Relaxed structures from a DFT study of the etch step *ReCl4 + *Cl → ReCl5(g) (the Re is an adatom, and takes Cl from the terrace) on Re(0001) with 3.8 Cl per nm² on its terrace

They can include metastable forms and reference structures, such as a clean host or a free molecule. Learned potentials proposed many of the starting structures, and made any amorphous part.

A slab (Cl8Re65), relaxed in r2SCAN+rVV10 with the first 32 atoms held:
73
Lattice="11.006 0 0 -5.503 9.5315 0 0 0 22.5" pbc="T T F"
Re 0 1.589 6
Re 2.752 1.589 6
Re 5.503 1.589 6
Re 8.255 1.589 6
Re -1.376 3.971 6
Re 1.376 3.971 6
Re 4.127 3.971 6
Re 6.879 3.971 6
Re -2.752 6.354 6
Re 0 6.354 6
Re 2.752 6.354 6
Re 5.503 6.354 6
Re -4.127 8.737 6
Re -1.376 8.737 6
Re 1.376 8.737 6
Re 4.127 8.737 6
Re 1.376 0.794 8.226
Re 4.127 0.794 8.226
Re 6.879 0.794 8.226
Re 9.63 0.794 8.226
Re 0 3.177 8.226
Re 2.752 3.177 8.226
Re 5.503 3.177 8.226
Re 8.255 3.177 8.226
Re -1.376 5.56 8.226
Re 1.376 5.56 8.226
Re 4.127 5.56 8.226
Re 6.879 5.56 8.226
Re -2.752 7.943 8.226
Re 0 7.943 8.226
Re 2.752 7.943 8.226
Re 5.503 7.943 8.226
Re 0.006 1.601 10.49
Re 2.756 1.58 10.473
Re 5.506 1.583 10.505
Re 8.257 1.6 10.545
Re 4.127 4.003 10.523
Re 0.011 6.336 10.469
Re -2.754 6.355 10.506
Re 5.49 6.351 10.514
Re -4.135 8.739 10.507
Re -1.371 8.735 10.527
Re 1.385 8.734 10.484
Re 4.131 8.742 10.534
Re -1.374 3.962 10.551
Re 1.372 3.968 10.563
Re 6.889 3.968 10.551
Re 2.764 6.338 10.568
Re 1.381 0.816 12.546
Re 4.119 0.805 12.601
Re 6.889 0.815 12.592
Re 9.664 0.837 12.595
Re 5.511 3.147 12.556
Re -1.389 5.529 12.563
Re 6.893 5.583 12.586
Re -2.815 7.932 12.626
Re 0.008 7.946 12.557
Re 5.553 7.94 12.629
Re 2.726 7.971 12.604
Re 0.003 3.129 12.681
Re 2.81 3.131 12.67
Re 4.18 5.558 12.708
Re 1.335 5.675 12.743
Re 8.203 3.208 12.816
Cl -1.408 8.65 14.532
Cl 4.146 8.795 14.534
Cl -2.641 4.969 14.646
Cl 6.903 2.114 14.683
Re 2.162 4.341 14.731
Cl 3.252 2.246 15.08
Cl 0.167 3.186 15.237
Cl 4.203 5.415 15.239
Cl 1.08 6.397 15.173

A slab (Cl8Re65), relaxed in r2SCAN+rVV10 with the first 32 atoms held:
73
Lattice="11.006 0 0 -5.503 9.5315 0 0 0 22.5" pbc="T T F"
Re 0 1.589 6
Re 2.752 1.589 6
Re 5.503 1.589 6
Re 8.255 1.589 6
Re -1.376 3.971 6
Re 1.376 3.971 6
Re 4.127 3.971 6
Re 6.879 3.971 6
Re -2.752 6.354 6
Re 0 6.354 6
Re 2.752 6.354 6
Re 5.503 6.354 6
Re -4.127 8.737 6
Re -1.376 8.737 6
Re 1.376 8.737 6
Re 4.127 8.737 6
Re 1.376 0.794 8.226
Re 4.127 0.794 8.226
Re 6.879 0.794 8.226
Re 9.63 0.794 8.226
Re 0 3.177 8.226
Re 2.752 3.177 8.226
Re 5.503 3.177 8.226
Re 8.255 3.177 8.226
Re -1.376 5.56 8.226
Re 1.376 5.56 8.226
Re 4.127 5.56 8.226
Re 6.879 5.56 8.226
Re -2.752 7.943 8.226
Re 0 7.943 8.226
Re 2.752 7.943 8.226
Re 5.503 7.943 8.226
Re 0.006 1.604 10.503
Re 2.759 1.562 10.467
Re 5.494 1.587 10.52
Re 1.364 3.985 10.546
Re 4.139 4.005 10.506
Re 6.896 3.966 10.537
Re 0.018 6.341 10.482
Re 5.493 6.344 10.501
Re -2.752 6.364 10.524
Re 1.372 8.747 10.471
Re 4.133 8.745 10.483
Re 8.256 1.593 10.556
Re -1.383 3.961 10.563
Re 2.752 6.339 10.566
Re -4.127 8.732 10.551
Re -1.391 8.74 10.56
Re 2.755 3.166 12.542
Re 0.004 7.978 12.527
Re 2.758 7.958 12.542
Re 1.362 0.824 12.59
Re 6.896 0.779 12.595
Re 9.65 0.797 12.59
Re 5.476 3.155 12.564
Re -1.386 5.549 12.574
Re 6.895 5.549 12.576
Re 5.471 7.955 12.575
Re 4.148 0.884 12.715
Re 0.046 3.139 12.659
Re 4.183 5.607 12.727
Re -2.765 7.912 12.744
Re 8.244 3.253 12.782
Re 1.32 5.667 12.771
Cl 8.253 1.434 14.586
Cl -4.343 8.749 14.574
Cl -1.185 8.656 14.567
Re 2.462 4.317 14.71
Cl -2.72 4.896 14.68
Cl 4.098 2.481 14.903
Cl 0.558 2.988 15.23
Cl 4.311 5.682 15.209
Cl 1.1 6.19 15.187

A slab (Cl8Re65), relaxed in r2SCAN+rVV10 with the first 32 atoms held:
73
Lattice="11.006 0 0 -5.503 9.5315 0 0 0 22.5" pbc="T T F"
Re 0 1.589 6
Re 2.752 1.589 6
Re 5.503 1.589 6
Re 8.255 1.589 6
Re -1.376 3.971 6
Re 1.376 3.971 6
Re 4.127 3.971 6
Re 6.879 3.971 6
Re -2.752 6.354 6
Re 0 6.354 6
Re 2.752 6.354 6
Re 5.503 6.354 6
Re -4.127 8.737 6
Re -1.376 8.737 6
Re 1.376 8.737 6
Re 4.127 8.737 6
Re 1.376 0.794 8.226
Re 4.127 0.794 8.226
Re 6.879 0.794 8.226
Re 9.63 0.794 8.226
Re 0 3.177 8.226
Re 2.752 3.177 8.226
Re 5.503 3.177 8.226
Re 8.255 3.177 8.226
Re -1.376 5.56 8.226
Re 1.376 5.56 8.226
Re 4.127 5.56 8.226
Re 6.879 5.56 8.226
Re -2.752 7.943 8.226
Re 0 7.943 8.226
Re 2.752 7.943 8.226
Re 5.503 7.943 8.226
Re 0.011 1.586 10.524
Re 2.742 1.559 10.468
Re 5.495 1.608 10.508
Re 8.253 1.593 10.537
Re -1.389 3.975 10.517
Re 1.367 4.006 10.498
Re 4.141 3.984 10.547
Re 6.879 3.973 10.541
Re 0.009 6.347 10.499
Re 5.485 6.346 10.484
Re -2.75 6.364 10.544
Re -1.379 8.735 10.548
Re 1.376 8.745 10.504
Re 4.124 8.751 10.498
Re 2.751 6.344 10.551
Re -4.11 8.744 10.558
Re 2.752 3.157 12.533
Re 5.539 7.96 12.514
Re 4.15 0.816 12.598
Re 6.893 0.795 12.607
Re 9.579 0.796 12.626
Re 0.005 3.15 12.553
Re 8.258 3.235 12.639
Re -1.398 5.543 12.605
Re 6.893 5.546 12.605
Re -0.004 7.929 12.56
Re 2.748 7.992 12.579
Re 5.481 3.126 12.668
Re 1.33 5.61 12.705
Re 1.346 0.888 12.751
Re 4.171 5.677 12.753
Re -2.736 7.926 12.765
Cl 8.238 0.04 14.64
Cl -4.33 8.655 14.59
Cl -1.154 8.748 14.596
Re 3.083 4.277 14.699
Cl 8.248 4.774 14.652
Cl 1.472 2.43 14.918
Cl 4.983 2.955 15.222
Cl 1.226 5.628 15.198
Cl 4.458 6.136 15.167

A slab (Cl8Re65, net moment 0.8 μB), relaxed in r2SCAN+rVV10 with the first 32 atoms held:
73
Lattice="11.006 0 0 -5.503 9.5315 0 0 0 25" pbc="T T F"
Re 0 1.589 6
Re 2.752 1.589 6
Re 5.503 1.589 6
Re 8.255 1.589 6
Re -1.376 3.971 6
Re 1.376 3.971 6
Re 4.127 3.971 6
Re 6.879 3.971 6
Re -2.752 6.354 6
Re 0 6.354 6
Re 2.752 6.354 6
Re 5.503 6.354 6
Re -4.127 8.737 6
Re -1.376 8.737 6
Re 1.376 8.737 6
Re 4.127 8.737 6
Re 1.376 0.794 8.226
Re 4.127 0.794 8.226
Re 6.879 0.794 8.226
Re 9.63 0.794 8.226
Re 0 3.177 8.226
Re 2.752 3.177 8.226
Re 5.503 3.177 8.226
Re 8.255 3.177 8.226
Re -1.376 5.56 8.226
Re 1.376 5.56 8.226
Re 4.127 5.56 8.226
Re 6.879 5.56 8.226
Re -2.752 7.943 8.226
Re 0 7.943 8.226
Re 2.752 7.943 8.226
Re 5.503 7.943 8.226
Re 0.007 1.603 10.505
Re 2.76 1.561 10.468
Re 5.493 1.585 10.524
Re 1.364 3.985 10.543
Re 4.141 4.004 10.504
Re 6.896 3.965 10.539
Re 0.018 6.342 10.487
Re 5.493 6.345 10.502
Re -2.752 6.363 10.523
Re 1.374 8.746 10.473
Re 4.133 8.745 10.483
Re 8.257 1.592 10.556
Re -1.384 3.96 10.565
Re 2.752 6.339 10.565
Re -4.127 8.73 10.551
Re -1.39 8.74 10.563
Re 2.752 3.172 12.523
Re 0.003 7.976 12.529
Re 2.76 7.957 12.542
Re 1.364 0.823 12.589
Re 6.898 0.777 12.595
Re 9.651 0.796 12.59
Re 5.479 3.155 12.565
Re -1.387 5.548 12.573
Re 6.895 5.55 12.577
Re 5.473 7.955 12.576
Re 4.148 0.891 12.728
Re 0.046 3.14 12.659
Re 4.179 5.598 12.734
Re -2.766 7.912 12.742
Re 8.244 3.253 12.786
Re 1.326 5.666 12.761
Cl 8.254 1.432 14.588
Cl -1.182 8.648 14.569
Cl -4.344 8.746 14.579
Re 2.499 4.29 14.731
Cl -2.718 4.894 14.684
Cl 4.112 2.452 14.943
Cl 0.588 2.973 15.229
Cl 4.344 5.66 15.216
Cl 1.134 6.161 15.179

A slab (Cl3Re64), relaxed in r2SCAN+rVV10 with the first 32 atoms held:
67
Lattice="11.006 0 0 -5.503 9.5315 0 0 0 25" pbc="T T F"
Re 0 1.589 6
Re 2.752 1.589 6
Re 5.503 1.589 6
Re 8.255 1.589 6
Re -1.376 3.971 6
Re 1.376 3.971 6
Re 4.127 3.971 6
Re 6.879 3.971 6
Re -2.752 6.354 6
Re 0 6.354 6
Re 2.752 6.354 6
Re 5.503 6.354 6
Re -4.127 8.737 6
Re -1.376 8.737 6
Re 1.376 8.737 6
Re 4.127 8.737 6
Re 1.376 0.794 8.226
Re 4.127 0.794 8.226
Re 6.879 0.794 8.226
Re 9.63 0.794 8.226
Re 0 3.177 8.226
Re 2.752 3.177 8.226
Re 5.503 3.177 8.226
Re 8.255 3.177 8.226
Re -1.376 5.56 8.226
Re 1.376 5.56 8.226
Re 4.127 5.56 8.226
Re 6.879 5.56 8.226
Re -2.752 7.943 8.226
Re 0 7.943 8.226
Re 2.752 7.943 8.226
Re 5.503 7.943 8.226
Re 0.004 1.585 10.515
Re 2.752 1.585 10.521
Re 5.499 1.585 10.515
Re -1.381 3.972 10.519
Re 1.375 3.972 10.512
Re 4.128 3.972 10.512
Re 6.884 3.972 10.519
Re 2.751 6.35 10.516
Re -2.752 6.366 10.531
Re 0.003 6.352 10.502
Re 5.5 6.351 10.502
Re 1.371 8.741 10.503
Re 4.132 8.741 10.503
Re 8.254 1.595 10.564
Re -4.12 8.733 10.578
Re -1.383 8.733 10.578
Re 6.868 0.786 12.623
Re 9.641 0.786 12.623
Re 1.35 0.855 12.645
Re 4.153 0.855 12.645
Re 0.035 3.191 12.595
Re 2.751 3.166 12.595
Re 5.468 3.191 12.594
Re -1.376 5.537 12.584
Re 6.878 5.537 12.584
Re 1.366 5.566 12.607
Re 4.136 5.566 12.607
Re 0.062 7.921 12.609
Re 2.751 7.921 12.578
Re 5.441 7.922 12.608
Re 8.254 3.248 12.682
Re -2.752 7.879 12.749
Cl 8.254 1.588 14.563
Cl -4.333 8.758 14.552
Cl -1.171 8.757 14.552

A slab (Cl8Re65, net moment 0.7 μB), relaxed in r2SCAN+rVV10 with the first 32 atoms held:
73
Lattice="11.006 0 0 -5.503 9.5315 0 0 0 25" pbc="T T F"
Re 0 1.589 6
Re 2.752 1.589 6
Re 5.503 1.589 6
Re 8.255 1.589 6
Re -1.376 3.971 6
Re 1.376 3.971 6
Re 4.127 3.971 6
Re 6.879 3.971 6
Re -2.752 6.354 6
Re 0 6.354 6
Re 2.752 6.354 6
Re 5.503 6.354 6
Re -4.127 8.737 6
Re -1.376 8.737 6
Re 1.376 8.737 6
Re 4.127 8.737 6
Re 1.376 0.794 8.226
Re 4.127 0.794 8.226
Re 6.879 0.794 8.226
Re 9.63 0.794 8.226
Re 0 3.177 8.226
Re 2.752 3.177 8.226
Re 5.503 3.177 8.226
Re 8.255 3.177 8.226
Re -1.376 5.56 8.226
Re 1.376 5.56 8.226
Re 4.127 5.56 8.226
Re 6.879 5.56 8.226
Re -2.752 7.943 8.226
Re 0 7.943 8.226
Re 2.752 7.943 8.226
Re 5.503 7.943 8.226
Re 0 1.599 10.514
Re 2.743 1.567 10.484
Re 5.506 1.585 10.537
Re 8.25 1.589 10.544
Re -1.362 3.969 10.511
Re 4.124 3.998 10.491
Re 6.875 3.971 10.524
Re 0.009 6.334 10.5
Re 2.752 6.345 10.543
Re -2.753 6.358 10.533
Re 5.501 6.355 10.515
Re -4.131 8.732 10.514
Re -1.372 8.732 10.498
Re 1.382 8.737 10.516
Re 4.124 8.731 10.546
Re 1.381 3.966 10.564
Re 0.008 7.995 12.546
Re 1.393 0.791 12.579
Re 4.116 0.764 12.587
Re 9.662 0.804 12.606
Re 2.806 3.16 12.635
Re 5.536 3.175 12.606
Re 8.235 3.16 12.606
Re 4.16 5.533 12.647
Re -1.375 5.557 12.585
Re 6.858 5.576 12.606
Re 5.513 7.944 12.62
Re -2.75 7.964 12.635
Re 2.738 7.955 12.647
Re 6.848 0.817 12.667
Re -0.053 3.166 12.69
Re 1.344 5.658 12.748
Cl 6.901 2.384 14.629
Cl -2.758 6.366 14.574
Cl 4.161 8.759 14.583
Cl 2.708 1.651 14.71
Re 1.925 4.106 14.814
Cl -0.205 3.127 15.132
Cl 4.108 5.209 15.085
Cl 1.035 6.266 15.131
Cl 2.173 3.852 17.149

A slab (Cl8Re65, net moment 0.8 μB), relaxed in r2SCAN+rVV10 with the first 32 atoms held:
73
Lattice="11.006 0 0 -5.503 9.5315 0 0 0 25" pbc="T T F"
Re 0 1.589 6
Re 2.752 1.589 6
Re 5.503 1.589 6
Re 8.255 1.589 6
Re -1.376 3.971 6
Re 1.376 3.971 6
Re 4.127 3.971 6
Re 6.879 3.971 6
Re -2.752 6.354 6
Re 0 6.354 6
Re 2.752 6.354 6
Re 5.503 6.354 6
Re -4.127 8.737 6
Re -1.376 8.737 6
Re 1.376 8.737 6
Re 4.127 8.737 6
Re 1.376 0.794 8.226
Re 4.127 0.794 8.226
Re 6.879 0.794 8.226
Re 9.63 0.794 8.226
Re 0 3.177 8.226
Re 2.752 3.177 8.226
Re 5.503 3.177 8.226
Re 8.255 3.177 8.226
Re -1.376 5.56 8.226
Re 1.376 5.56 8.226
Re 4.127 5.56 8.226
Re 6.879 5.56 8.226
Re -2.752 7.943 8.226
Re 0 7.943 8.226
Re 2.752 7.943 8.226
Re 5.503 7.943 8.226
Re -0.003 1.599 10.526
Re 2.724 1.551 10.479
Re 8.244 1.588 10.523
Re -1.361 3.967 10.512
Re 4.15 3.998 10.49
Re 6.866 3.968 10.549
Re 0.013 6.334 10.522
Re 2.741 6.35 10.522
Re -2.746 6.354 10.527
Re 5.511 6.366 10.494
Re -4.13 8.727 10.516
Re -1.374 8.737 10.509
Re 1.372 8.737 10.509
Re 4.118 8.736 10.536
Re 5.493 1.595 10.573
Re 1.377 3.968 10.555
Re 2.822 3.142 12.519
Re 1.38 0.773 12.594
Re 4.087 0.758 12.636
Re 6.836 0.816 12.634
Re 9.644 0.794 12.6
Re 8.226 3.155 12.572
Re -1.369 5.537 12.591
Re 4.15 5.558 12.561
Re 6.876 5.593 12.61
Re -2.741 7.947 12.628
Re 2.74 7.948 12.629
Re 5.506 7.94 12.611
Re 0.02 7.987 12.56
Re -0.046 3.145 12.755
Re 5.536 3.196 12.806
Re 1.374 5.621 12.754
Cl -2.737 6.359 14.589
Cl 4.148 8.723 14.588
Cl 6.979 2.32 14.654
Cl 2.484 1.303 14.799
Re 1.773 3.743 14.779
Cl 4.21 4.363 14.781
Cl -0.441 3.078 15.179
Cl 1.206 5.993 15.174
Cl 2.178 3.522 17.097

A slab (Cl8Re65, net moment 0.8 μB), relaxed in r2SCAN+rVV10 with the first 32 atoms held:
73
Lattice="11.006 0 0 -5.503 9.5315 0 0 0 25" pbc="T T F"
Re 0 1.589 6
Re 2.752 1.589 6
Re 5.503 1.589 6
Re 8.255 1.589 6
Re -1.376 3.971 6
Re 1.376 3.971 6
Re 4.127 3.971 6
Re 6.879 3.971 6
Re -2.752 6.354 6
Re 0 6.354 6
Re 2.752 6.354 6
Re 5.503 6.354 6
Re -4.127 8.737 6
Re -1.376 8.737 6
Re 1.376 8.737 6
Re 4.127 8.737 6
Re 1.376 0.794 8.226
Re 4.127 0.794 8.226
Re 6.879 0.794 8.226
Re 9.63 0.794 8.226
Re 0 3.177 8.226
Re 2.752 3.177 8.226
Re 5.503 3.177 8.226
Re 8.255 3.177 8.226
Re -1.376 5.56 8.226
Re 1.376 5.56 8.226
Re 4.127 5.56 8.226
Re 6.879 5.56 8.226
Re -2.752 7.943 8.226
Re 0 7.943 8.226
Re 2.752 7.943 8.226
Re 5.503 7.943 8.226
Re 0.007 1.599 10.52
Re 2.742 1.559 10.499
Re 8.261 1.595 10.498
Re -1.361 3.969 10.52
Re 4.128 4.005 10.489
Re 6.881 3.978 10.537
Re -2.75 6.346 10.505
Re 0.005 6.349 10.506
Re 2.753 6.345 10.529
Re 5.501 6.354 10.535
Re -4.137 8.729 10.502
Re -1.375 8.748 10.533
Re 1.379 8.745 10.52
Re 4.125 8.735 10.539
Re 5.489 1.589 10.552
Re 1.381 3.976 10.567
Re 1.394 0.785 12.575
Re 6.862 0.788 12.605
Re 9.621 0.818 12.598
Re 8.272 3.142 12.598
Re 2.804 3.17 12.598
Re 5.5 3.2 12.596
Re -1.352 5.592 12.566
Re 6.887 5.609 12.649
Re -2.771 7.916 12.577
Re 2.754 7.935 12.598
Re 5.552 7.914 12.637
Re -0.023 7.986 12.569
Re 4.168 0.776 12.745
Re -0.051 3.152 12.707
Re 4.117 5.542 12.651
Re 1.365 5.637 12.753
Cl 6.949 3.968 14.539
Cl 4.153 8.755 14.538
Cl 5.635 0.008 14.651
Cl 2.6 1.594 14.707
Re 1.802 3.984 14.82
Cl -0.329 3.02 15.139
Cl 3.932 5.204 15.087
Cl 0.858 6.107 15.128
Cl 2.1 3.72 17.149
